Relaxed structures from a DFT study of these cases:
- the reaction InCl3* + CH3CN(g) → InCl3(CH3CN)* at a top In atom (originally bonded to 5 O) on bare bixbyite In2O3(111)
- the reaction InCl3(CH3CN)* + 3 H* (on O) → In vacancy holding 3 H + InCl3(CH3CN)(g) at a top In atom (originally bonded to 5 O) on bare bixbyite In2O3(111)
- the reaction In* + 3 HCl(g) + CH3CN(g) → In vacancy holding 3 H + InCl3(CH3CN)(g) at a top In atom (originally bonded to 5 O) on bare bixbyite In2O3(111)
- the etch reaction 1/2 In2O3(s) + 3 HCl(g) + CH3CN(g) → InCl3(CH3CN)(g) + 1.5 H2O(g) of bulk In2O3 (Ia-3)
- a top In atom (originally bonded to 5 O) carrying 3 Cl (the surface has 3 H on its O atoms) on bare bixbyite In2O3(111)
- a top In atom (originally bonded to 5 O) carrying 3 Cl and 1 CH3CN (the surface has 3 H on its O atoms) on bare bixbyite In2O3(111)

They can include metastable forms and reference structures, such as a clean host or a free molecule. Learned potentials proposed many of the starting structures, and made any amorphous part.

A slab (2 C, 3 Cl, 6 H, 48 In, 1 N and 72 O atoms), relaxed in r2SCAN+rVV10 with the first 40 atoms held:
132
Lattice="14.3236 0 0 -7.1618 12.4046 0 0 0 27.5" pbc="T T F"
O -0.072 6.263 6
O 1.769 9.211 6
O -1.705 9.331 6
O 3.417 6.011 6.369
O -3.668 6.436 6.37
O 0.243 12.359 6.369
O 10.505 0.03 6.508
O 8.788 2.981 6.468
O 1.933 3.287 6.508
O 5.347 3.3 6.468
O 7.343 6.12 6.468
O 9.039 9.083 6.508
In -0.003 8.268 6.784
In 6.966 1.944 6.857
In 9.152 5.06 6.857
In 5.36 5.396 6.857
In -1.804 5.543 6.966
In 3.259 8.071 6.965
In -1.463 11.191 6.966
In 10.611 2.016 7.104
In 3.6 2.203 7.105
In 1.517 5.307 7.093
In 7.267 8.181 7.105
In -3.327 8.433 7.094
In 1.802 11.065 7.093
In 0.326 2.225 7.333
In -5.4 11.005 7.333
In 5.066 11.575 7.333
O 1.904 0.682 7.372
O 12.775 1.308 7.37
O 6.798 10.41 7.373
O 5.116 0.781 7.595
O 11.085 4.04 7.595
O 5.277 7.579 7.595
O -0.346 4.232 7.854
O 3.665 9.989 7.854
O -3.326 10.585 7.854
O 1.596 7.308 8.069
O -1.633 7.364 8.07
O 0.03 10.133 8.069
O 7.198 2.212 8.97
O 5.436 5.015 8.999
O 8.807 5.164 8.951
O 10.511 1.825 9.227
O 7.479 8.206 9.231
O 3.534 2.396 9.262
O -3.924 8.297 9.344
O 1.976 11.643 9.35
O 1.927 4.859 9.375
O 0.312 1.994 9.467
O -5.603 11.153 9.466
O 5.276 11.683 9.463
In 2.051 0.845 9.819
In 5.374 1.239 9.752
In 12.574 1.363 9.831
In 10.521 3.99 9.76
In 5.584 7.12 9.765
In 6.843 10.222 9.823
In -0.014 4.146 9.97
In 7.184 4.156 9.976
In -3.599 10.33 9.954
In 3.575 10.344 9.977
In 1.73 6.908 10.111
In -2.057 7.452 10.111
In 0.308 10.447 10.117
In 8.722 1.147 10.192
In 8.97 6.988 10.17
In 3.764 4.269 10.287
O -0.319 6.295 10.477
O 1.893 8.987 10.473
O -1.596 9.542 10.454
O -1.943 3.405 10.565
O 5.182 9.032 10.582
O -3.26 12.373 10.566
O 6.847 0.056 10.737
O 10.845 5.894 10.7
O 3.787 6.45 10.732
O 8.857 3.244 11.007
O 7.098 6.087 10.991
O 5.574 3.074 11.069
O 1.671 0.957 11.878
O 12.723 0.962 11.873
O 7.122 10.58 11.865
H 5.738 2.943 12.023
O 0.279 4.059 12.091
O -3.87 10.097 12.07
O 3.489 10.69 12.098
O 9.11 0.72 12.266
O 9.215 7.534 12.314
O 3.145 4.233 12.36
O 0.332 10.211 12.483
In -0.364 6.064 12.614
O 1.495 6.985 12.598
O -1.937 7.607 12.559
In 2.09 9.112 12.617
In -1.792 9.686 12.588
In 10.719 6.086 12.827
In -3.852 12.221 12.789
In -1.541 2.977 12.851
In 3.58 6.239 12.851
In 5.339 9.616 12.863
In 0.03 12.373 12.894
In 11.052 0.202 13.011
In 1.745 2.79 12.992
In 8.605 9.518 12.961
In 14.306 0.028 13.139
In 8.999 2.886 13.134
In 7.431 6.419 13.066
O 8.976 5.012 13.43
O 3.794 8.237 13.426
O -1.906 11.623 13.375
O 7.012 2.074 13.496
O -1.956 5.003 13.451
O 5.525 5.632 13.509
O 10.932 2.268 13.579
O 6.939 8.381 13.597
O 0.04 2.014 13.949
O 5.398 11.468 13.95
O 3.296 1.653 13.958
O -5.465 11.364 13.953
H 4.063 2.198 14.177
H 5.475 4.96 14.214
Cl 0.928 12.065 15.302
In 6.785 1.953 15.546
H -4.764 11.909 15.712
Cl 5.091 3.695 15.874
Cl 8.774 3.054 16.211
C 4.127 0.344 16.534
N 5.234 0.655 16.455
C -4.41 12.375 16.651
H 2.157 0.87 16.821
H -4.538 11.684 17.486

A slab (2 C, 3 Cl, 6 H, 48 In, 1 N and 72 O atoms), relaxed in r2SCAN+rVV10 with the first 40 atoms held:
132
Lattice="14.3236 0 0 -7.1618 12.4046 0 0 0 27.5" pbc="T T F"
O -0.072 6.263 6
O 1.769 9.211 6
O -1.705 9.331 6
O 3.417 6.011 6.369
O -3.668 6.436 6.37
O 0.243 12.359 6.369
O 10.505 0.03 6.508
O 8.788 2.981 6.468
O 1.933 3.287 6.508
O 5.347 3.3 6.468
O 7.343 6.12 6.468
O 9.039 9.083 6.508
In -0.003 8.268 6.784
In 6.966 1.944 6.857
In 9.152 5.06 6.857
In 5.36 5.396 6.857
In -1.804 5.543 6.966
In 3.259 8.071 6.965
In -1.463 11.191 6.966
In 10.611 2.016 7.104
In 3.6 2.203 7.105
In 1.517 5.307 7.093
In 7.267 8.181 7.105
In -3.327 8.433 7.094
In 1.802 11.065 7.093
In 0.326 2.225 7.333
In -5.4 11.005 7.333
In 5.066 11.575 7.333
O 1.904 0.682 7.372
O 12.775 1.308 7.37
O 6.798 10.41 7.373
O 5.116 0.781 7.595
O 11.085 4.04 7.595
O 5.277 7.579 7.595
O -0.346 4.232 7.854
O 3.665 9.989 7.854
O -3.326 10.585 7.854
O 1.596 7.308 8.069
O -1.633 7.364 8.07
O 0.03 10.133 8.069
O 7.289 2.161 8.936
O 5.469 5.081 8.952
O 8.793 5.135 8.966
O 10.531 1.813 9.233
O 3.443 2.363 9.221
O 7.487 8.196 9.232
O 1.95 4.858 9.35
O -3.911 8.303 9.384
O 1.985 11.631 9.359
O 0.303 1.988 9.473
O -5.595 11.156 9.476
O 5.278 11.684 9.474
In 10.512 3.99 9.739
In 2.047 0.845 9.847
In 5.36 1.315 9.789
In 12.586 1.363 9.801
In 5.578 7.111 9.773
In 6.847 10.208 9.791
In 0.03 4.136 9.969
In 7.138 4.103 10.008
In 3.572 10.32 9.97
In -3.58 10.35 9.975
In 1.769 6.882 10.12
In -2.04 7.437 10.116
In 0.309 10.447 10.1
In 8.726 1.134 10.171
In 3.861 4.239 10.225
In 8.965 6.965 10.165
O -0.316 6.256 10.501
O 1.859 8.993 10.485
O -1.569 9.533 10.496
O -1.946 3.408 10.554
O 5.188 9.039 10.574
O -3.27 12.389 10.633
O 6.839 0.035 10.736
O 10.848 5.883 10.711
O 3.802 6.476 10.762
O 5.565 3.074 10.928
O 8.891 3.218 11.021
O 7.109 6.079 11.008
O 7.138 10.522 11.839
O 1.604 0.979 11.928
O 12.771 0.992 11.883
O 0.237 3.966 12.133
O -3.845 10.102 12.11
O 3.495 10.669 12.094
O 3.105 4.25 12.157
O 9.093 0.693 12.29
O 9.213 7.496 12.337
In -0.347 6.032 12.642
O 1.478 6.981 12.561
O -1.922 7.592 12.602
In 2.091 9.074 12.618
In -1.772 9.676 12.622
O 0.358 10.238 12.65
In -1.614 3.007 12.754
In 10.721 6.094 12.833
In 5.336 9.549 12.839
In -0.034 12.394 12.846
In 3.527 6.145 12.927
In 8.622 9.476 12.946
In -3.862 12.247 12.862
In 11.082 0.168 12.955
In 1.844 2.865 12.981
In 9.06 2.882 13.095
In 7.405 6.374 13.073
In 7.164 12.341 13.056
O 3.79 8.195 13.418
O -1.892 11.624 13.427
O -1.972 4.984 13.461
O 8.985 4.975 13.496
O 10.956 2.216 13.623
O 5.512 5.627 13.635
O 6.947 8.353 13.602
O 7.385 1.84 13.902
O 5.42 11.443 13.913
O 3.269 1.672 13.973
O 0 1.979 14.045
O -5.495 11.32 13.967
H 5.495 4.855 14.219
H 6.717 2.249 14.474
H 0.004 2.017 15.012
Cl 2.326 4.699 15.04
In 3.532 2.357 15.842
H -5.31 10.712 15.993
Cl 5.639 3.407 16.165
N 4.181 0.21 16.534
C -3.73 11.759 16.729
C -4.733 10.753 16.929
H -4.282 9.788 17.155
Cl 1.668 2.13 17.291
H -5.38 11.058 17.752

A slab (2 C, 3 Cl, 6 H, 48 In, 1 N and 72 O atoms), relaxed in r2SCAN+rVV10 with the first 40 atoms held:
132
Lattice="14.3236 0 0 -7.1618 12.4046 0 0 0 27.5" pbc="T T F"
O -0.072 6.263 6
O 1.769 9.211 6
O -1.705 9.331 6
O 3.417 6.011 6.369
O -3.668 6.436 6.37
O 0.243 12.359 6.369
O 10.505 0.03 6.508
O 8.788 2.981 6.468
O 1.933 3.287 6.508
O 5.347 3.3 6.468
O 7.343 6.12 6.468
O 9.039 9.083 6.508
In -0.003 8.268 6.784
In 6.966 1.944 6.857
In 9.152 5.06 6.857
In 5.36 5.396 6.857
In -1.804 5.543 6.966
In 3.259 8.071 6.965
In -1.463 11.191 6.966
In 10.611 2.016 7.104
In 3.6 2.203 7.105
In 1.517 5.307 7.093
In 7.267 8.181 7.105
In -3.327 8.433 7.094
In 1.802 11.065 7.093
In 0.326 2.225 7.333
In -5.4 11.005 7.333
In 5.066 11.575 7.333
O 1.904 0.682 7.372
O 12.775 1.308 7.37
O 6.798 10.41 7.373
O 5.116 0.781 7.595
O 11.085 4.04 7.595
O 5.277 7.579 7.595
O -0.346 4.232 7.854
O 3.665 9.989 7.854
O -3.326 10.585 7.854
O 1.596 7.308 8.069
O -1.633 7.364 8.07
O 0.03 10.133 8.069
O 7.276 2.172 8.935
O 5.464 5.067 8.958
O 8.793 5.146 8.96
O 10.531 1.805 9.23
O 3.459 2.37 9.228
O 7.483 8.198 9.233
O 1.951 4.857 9.349
O -3.914 8.305 9.38
O 1.987 11.632 9.365
O 0.304 1.988 9.474
O -5.596 11.159 9.477
O 5.281 11.685 9.474
In 10.518 3.994 9.73
In 5.356 1.32 9.779
In 12.585 1.363 9.807
In 5.575 7.113 9.776
In 6.848 10.211 9.796
In 2.046 0.85 9.856
In 0.03 4.137 9.971
In 7.142 4.109 9.995
In 3.575 10.322 9.97
In -3.583 10.353 9.975
In 1.768 6.88 10.123
In -2.044 7.436 10.115
In 0.31 10.434 10.101
In 8.723 1.132 10.168
In 3.862 4.243 10.237
In 8.963 6.97 10.167
O -1.948 3.408 10.549
O -0.322 6.254 10.498
O 1.869 8.99 10.475
O -1.578 9.532 10.489
O 5.188 9.04 10.577
O -3.271 12.396 10.637
O 6.833 0.031 10.687
O 10.843 5.884 10.71
O 3.806 6.472 10.769
O 5.591 3.064 10.98
O 8.901 3.21 10.978
O 7.105 6.077 11.006
O 7.128 10.535 11.845
O 1.595 0.984 11.934
O 12.751 1.001 11.894
O 0.223 3.965 12.134
O -3.853 10.109 12.109
O 3.49 10.678 12.091
O 3.093 4.247 12.151
O 9.055 0.681 12.349
O 9.206 7.505 12.335
O 1.47 6.99 12.539
In -0.349 6.031 12.642
O -1.927 7.592 12.599
In 2.082 9.084 12.609
In -1.78 9.673 12.615
O 0.344 10.253 12.601
In 7.063 0.028 12.792
H 6.359 2.579 12.768
In -1.639 3.016 12.757
In 10.713 6.097 12.832
In 5.324 9.556 12.844
In 3.514 6.141 12.942
In 8.613 9.484 12.948
In -3.874 12.257 12.867
In 11.062 0.177 12.968
In 1.83 2.873 12.997
In 8.991 2.895 13.052
In 7.393 6.382 13.073
In 7.15 12.351 13.067
O 6.999 2.126 13.367
O 3.777 8.201 13.417
O -1.904 11.616 13.434
O -1.979 4.992 13.464
O 8.973 4.982 13.475
O 10.898 2.242 13.597
O 5.511 5.595 13.613
O 6.938 8.36 13.6
O 3.299 1.699 13.95
O 5.403 11.453 13.919
O -0.015 1.985 14.047
O -5.501 11.329 13.97
H 5.498 4.972 14.356
H 0.029 2.017 15.015
Cl 2.282 4.759 14.995
In 3.638 2.4 15.807
H -5.099 10.777 15.952
Cl 5.544 3.662 16.339
N 4.367 0.297 16.509
C -3.498 11.803 16.678
C -4.445 10.738 16.838
H -3.939 9.775 16.901
Cl 1.677 2.07 17.128
H -5.03 10.906 17.743

A slab (2 C, 3 Cl, 6 H, 48 In, 1 N and 72 O atoms), relaxed in r2SCAN+rVV10 with the first 40 atoms held:
132
Lattice="14.3236 0 0 -7.1618 12.4046 0 0 0 27.5" pbc="T T F"
O -0.072 6.263 6
O 1.769 9.211 6
O -1.705 9.331 6
O 3.417 6.011 6.369
O -3.668 6.436 6.37
O 0.243 12.359 6.369
O 10.505 0.03 6.508
O 8.788 2.981 6.468
O 1.933 3.287 6.508
O 5.347 3.3 6.468
O 7.343 6.12 6.468
O 9.039 9.083 6.508
In -0.003 8.268 6.784
In 6.966 1.944 6.857
In 9.152 5.06 6.857
In 5.36 5.396 6.857
In -1.804 5.543 6.966
In 3.259 8.071 6.965
In -1.463 11.191 6.966
In 10.611 2.016 7.104
In 3.6 2.203 7.105
In 1.517 5.307 7.093
In 7.267 8.181 7.105
In -3.327 8.433 7.094
In 1.802 11.065 7.093
In 0.326 2.225 7.333
In -5.4 11.005 7.333
In 5.066 11.575 7.333
O 1.904 0.682 7.372
O 12.775 1.308 7.37
O 6.798 10.41 7.373
O 5.116 0.781 7.595
O 11.085 4.04 7.595
O 5.277 7.579 7.595
O -0.346 4.232 7.854
O 3.665 9.989 7.854
O -3.326 10.585 7.854
O 1.596 7.308 8.069
O -1.633 7.364 8.07
O 0.03 10.133 8.069
O 8.808 5.171 8.948
O 7.219 2.202 8.956
O 5.461 5.018 8.982
O 10.527 1.813 9.225
O 3.523 2.388 9.246
O 7.482 8.197 9.23
O 1.919 4.87 9.331
O 1.98 11.645 9.337
O -3.915 8.308 9.366
O 0.315 1.994 9.471
O -5.6 11.165 9.473
O 5.28 11.691 9.472
In 5.361 1.255 9.748
In 10.521 3.996 9.74
In 12.584 1.365 9.81
In 5.575 7.118 9.779
In 6.844 10.213 9.797
In 2.046 0.855 9.864
In 0.008 4.142 9.973
In 7.195 4.14 9.977
In -3.591 10.348 9.975
In 3.569 10.334 9.968
In 1.738 6.909 10.126
In -2.047 7.446 10.118
In 0.306 10.46 10.112
In 8.727 1.139 10.182
In 3.792 4.298 10.191
In 8.971 6.986 10.171
O -1.948 3.406 10.549
O -0.333 6.254 10.492
O 1.863 9.011 10.468
O -1.583 9.542 10.479
O 5.187 9.04 10.563
O -3.28 12.398 10.621
O 6.825 0.043 10.695
O 10.846 5.889 10.707
O 3.788 6.478 10.741
O 5.621 3.048 11.047
O 8.893 3.231 10.975
O 7.101 6.073 10.995
O 7.126 10.537 11.844
O 1.604 0.985 11.938
O 12.773 1.009 11.892
H 5.845 2.868 11.993
O 0.229 3.97 12.127
O 3.138 4.22 12.13
O -3.862 10.111 12.097
O 3.516 10.662 12.085
O 9.113 0.635 12.254
O 9.204 7.511 12.32
O 1.468 6.999 12.5
In -0.35 6.039 12.642
O -1.929 7.601 12.583
In 2.078 9.108 12.606
In -1.769 9.688 12.609
O 0.347 10.283 12.589
In 7.065 0.106 12.843
In -1.645 3.021 12.769
In 10.708 6.088 12.832
In 5.321 9.557 12.846
In 11.066 0.188 12.948
In 3.501 6.14 12.938
In 8.609 9.484 12.943
In -3.873 12.248 12.876
In 1.832 2.88 13
In 8.917 2.858 13.093
In 7.401 6.374 13.075
In 7.151 12.353 13.073
O 7.029 2.092 13.384
O 3.767 8.196 13.406
O -1.918 11.607 13.43
O -1.969 5.002 13.466
O 8.977 4.992 13.467
O 10.883 2.257 13.569
O 5.507 5.582 13.564
O 6.934 8.354 13.59
O 3.314 1.706 13.93
O 5.402 11.461 13.914
O -0.006 1.992 14.048
O -5.504 11.325 13.973
H 5.505 4.911 14.266
Cl 2.248 4.793 14.934
H 0.048 2.025 15.015
In 3.72 2.368 15.783
H -5.025 10.752 15.93
Cl 5.541 3.727 16.333
N 4.425 0.287 16.492
C -3.414 11.771 16.643
H -3.794 9.723 16.749
C -4.327 10.674 16.78
Cl 1.744 2.085 17.091
H -4.867 10.762 17.723

A slab (2 C, 3 Cl, 6 H, 48 In, 1 N and 72 O atoms), relaxed in r2SCAN+rVV10 with the first 40 atoms held:
132
Lattice="14.3236 0 0 -7.1618 12.4046 0 0 0 27.5" pbc="T T F"
O -0.072 6.263 6
O 1.769 9.211 6
O -1.705 9.331 6
O 3.417 6.011 6.369
O -3.668 6.436 6.37
O 0.243 12.359 6.369
O 10.505 0.03 6.508
O 8.788 2.981 6.468
O 1.933 3.287 6.508
O 5.347 3.3 6.468
O 7.343 6.12 6.468
O 9.039 9.083 6.508
In -0.003 8.268 6.784
In 6.966 1.944 6.857
In 9.152 5.06 6.857
In 5.36 5.396 6.857
In -1.804 5.543 6.966
In 3.259 8.071 6.965
In -1.463 11.191 6.966
In 10.611 2.016 7.104
In 3.6 2.203 7.105
In 1.517 5.307 7.093
In 7.267 8.181 7.105
In -3.327 8.433 7.094
In 1.802 11.065 7.093
In 0.326 2.225 7.333
In -5.4 11.005 7.333
In 5.066 11.575 7.333
O 1.904 0.682 7.372
O 12.775 1.308 7.37
O 6.798 10.41 7.373
O 5.116 0.781 7.595
O 11.085 4.04 7.595
O 5.277 7.579 7.595
O -0.346 4.232 7.854
O 3.665 9.989 7.854
O -3.326 10.585 7.854
O 1.596 7.308 8.069
O -1.633 7.364 8.07
O 0.03 10.133 8.069
O 7.241 2.18 8.946
O 8.777 5.151 8.942
O 5.432 5.061 8.972
O 10.525 1.808 9.22
O 3.48 2.376 9.248
O 7.477 8.205 9.232
O 1.965 4.839 9.399
O -3.919 8.306 9.367
O 1.968 11.628 9.361
O 0.304 1.984 9.465
O -5.584 11.144 9.477
O 5.276 11.68 9.471
In 10.523 3.989 9.732
In 2.056 0.836 9.804
In 5.366 1.323 9.795
In 12.576 1.366 9.818
In 5.58 7.115 9.763
In 6.845 10.214 9.809
In 0.008 4.135 9.964
In 7.135 4.129 9.977
In -3.565 10.337 9.974
In 3.566 10.331 9.978
In 1.75 6.891 10.104
In -2.05 7.437 10.117
In 0.288 10.445 10.119
In 8.725 1.141 10.156
In 8.964 6.971 10.155
In 3.827 4.235 10.324
O -0.291 6.267 10.453
O 1.87 8.983 10.493
O -1.592 9.551 10.503
O -1.942 3.404 10.568
O 5.175 9.03 10.586
O -3.243 12.379 10.625
O 6.832 0.057 10.748
O 10.815 5.871 10.682
O 3.79 6.453 10.755
O 5.569 3.098 11.028
O 8.882 3.239 10.956
O 7.101 6.085 10.996
O 1.634 0.959 11.859
O 12.705 0.976 11.876
O 7.129 10.547 11.854
O 0.275 4.037 12.095
O -3.803 10.117 12.139
O 3.472 10.686 12.106
O 9.125 0.733 12.259
O 9.213 7.531 12.326
O 3.151 4.261 12.42
O -1.954 7.518 12.391
H 6.446 2.581 12.49
O 0.293 10.246 12.526
In -0.367 6.042 12.595
O 1.471 7.004 12.633
In 2.057 9.12 12.633
In -1.78 9.597 12.676
In 10.72 6.074 12.809
In 5.334 9.601 12.849
In -3.883 12.223 12.787
In 7.194 0.036 12.854
In -1.546 2.975 12.854
In 3.559 6.269 12.868
In 11.055 0.193 13.005
In 1.755 2.791 12.97
In 9.027 2.902 13.03
In 8.617 9.502 12.973
In 14.295 0.016 13.069
In 7.417 6.411 13.061
O 6.978 2.196 13.239
H 5.476 4.641 13.351
O -1.961 4.984 13.46
O 8.972 4.994 13.455
O 3.778 8.254 13.45
O 10.914 2.259 13.627
O 5.504 5.585 13.568
O 6.928 8.366 13.606
O -1.881 11.679 13.619
H 4.237 2.2 13.679
O 3.424 1.7 13.831
O -5.503 11.372 13.922
O 5.406 11.464 13.939
O 0.061 1.996 13.96
Cl -1.919 8.954 15.203
Cl 0.828 12.126 15.257
In -1.582 11.373 15.714
H 0.749 1.098 15.789
N -3.61 12.157 16.141
C -4.723 12.402 16.295
H -6.714 11.869 16.412
C 1.071 0.352 16.531
H 0.965 0.753 17.54
Cl -1.139 11.296 18.014

A slab (2 C, 3 Cl, 6 H, 48 In, 1 N and 72 O atoms), relaxed in r2SCAN+rVV10 with the first 40 atoms held:
132
Lattice="14.3236 0 0 -7.1618 12.4046 0 0 0 27.5" pbc="T T F"
O -0.072 6.263 6
O 1.769 9.211 6
O -1.705 9.331 6
O 3.417 6.011 6.369
O -3.668 6.436 6.37
O 0.243 12.359 6.369
O 10.505 0.03 6.508
O 8.788 2.981 6.468
O 1.933 3.287 6.508
O 5.347 3.3 6.468
O 7.343 6.12 6.468
O 9.039 9.083 6.508
In -0.003 8.268 6.784
In 6.966 1.944 6.857
In 9.152 5.06 6.857
In 5.36 5.396 6.857
In -1.804 5.543 6.966
In 3.259 8.071 6.965
In -1.463 11.191 6.966
In 10.611 2.016 7.104
In 3.6 2.203 7.105
In 1.517 5.307 7.093
In 7.267 8.181 7.105
In -3.327 8.433 7.094
In 1.802 11.065 7.093
In 0.326 2.225 7.333
In -5.4 11.005 7.333
In 5.066 11.575 7.333
O 1.904 0.682 7.372
O 12.775 1.308 7.37
O 6.798 10.41 7.373
O 5.116 0.781 7.595
O 11.085 4.04 7.595
O 5.277 7.579 7.595
O -0.346 4.232 7.854
O 3.665 9.989 7.854
O -3.326 10.585 7.854
O 1.596 7.308 8.069
O -1.633 7.364 8.07
O 0.03 10.133 8.069
O 7.241 2.19 8.943
O 8.78 5.156 8.943
O 5.429 5.06 8.974
O 10.528 1.813 9.216
O 3.482 2.378 9.248
O 7.475 8.204 9.231
O 1.962 4.838 9.408
O -3.921 8.308 9.369
O 1.969 11.626 9.353
O 0.302 1.984 9.465
O -5.583 11.144 9.48
O 5.275 11.68 9.469
In 10.525 3.995 9.732
In 2.056 0.84 9.802
In 5.367 1.325 9.796
In 12.574 1.367 9.818
In 5.576 7.111 9.764
In 6.841 10.212 9.799
In 0.006 4.135 9.97
In 7.134 4.132 9.98
In -3.564 10.337 9.977
In 3.564 10.331 9.978
In 8.727 1.145 10.136
In 1.751 6.889 10.106
In -2.05 7.442 10.12
In 0.29 10.437 10.116
In 8.963 6.972 10.154
In 3.827 4.229 10.337
O -0.296 6.274 10.464
O 1.881 8.975 10.49
O -1.599 9.544 10.502
O -1.942 3.406 10.57
O 5.171 9.026 10.582
O -3.245 12.379 10.624
O 6.838 0.061 10.729
O 10.822 5.879 10.686
O 3.79 6.441 10.764
O 5.572 3.096 11.035
O 8.883 3.25 10.953
O 7.1 6.087 10.996
O 7.119 10.546 11.841
O 1.645 0.981 11.858
O 12.696 0.976 11.874
O 0.276 4.04 12.104
O 3.469 10.685 12.105
O 9.148 0.748 12.223
O -3.787 10.119 12.16
O 9.211 7.533 12.32
O 3.156 4.246 12.442
O -1.955 7.533 12.438
H 6.457 2.558 12.532
O 0.293 10.243 12.459
In -0.369 6.044 12.606
O 1.47 7.003 12.643
In 2.056 9.121 12.636
In -1.763 9.609 12.685
In 7.239 0.026 12.824
In 10.718 6.079 12.812
In 5.329 9.599 12.844
In -3.892 12.231 12.779
In -1.548 2.974 12.86
In 3.553 6.265 12.878
In 11.05 0.189 13.014
In 1.75 2.793 13
In 9.04 2.907 13.024
In 8.609 9.501 12.954
In 14.284 0.022 13.056
In 7.412 6.41 13.06
O 7.005 2.172 13.265
H 5.47 4.639 13.347
O -1.967 4.984 13.461
O 8.972 4.999 13.455
O 3.777 8.252 13.451
O 10.915 2.256 13.638
O 5.502 5.582 13.568
O 6.926 8.366 13.602
O -1.868 11.736 13.58
O 3.367 1.653 13.933
H 4.195 2.143 13.853
O -5.526 11.374 13.886
O 5.406 11.459 13.937
O 0.049 1.99 13.963
Cl 1.016 11.865 15.125
Cl -1.556 9.093 15.294
In -1.557 11.544 15.655
H 0.842 0.913 15.829
N -3.733 11.57 16.171
H 7.461 11.71 16.331
C -4.806 11.969 16.287
C 1.039 0.084 16.522
Cl 5.98 0.318 17.63
H 0.964 0.434 17.553

A molecule (2 C, 3 Cl, 3 H, 1 In and 1 N atoms), relaxed in r2SCAN+rVV10:
10
pbc="F F F"
In 0.498 -1.386 2.048
Cl 1.639 -3.142 1.033
Cl -1.69 -1.773 2.739
Cl 1.75 0.171 3.243
N 0.057 -0.131 0.19
C -0.175 0.499 -0.739
C -0.464 1.29 -1.906
H 0.027 0.853 -2.775
H -1.541 1.313 -2.074
H -0.1 2.307 -1.759
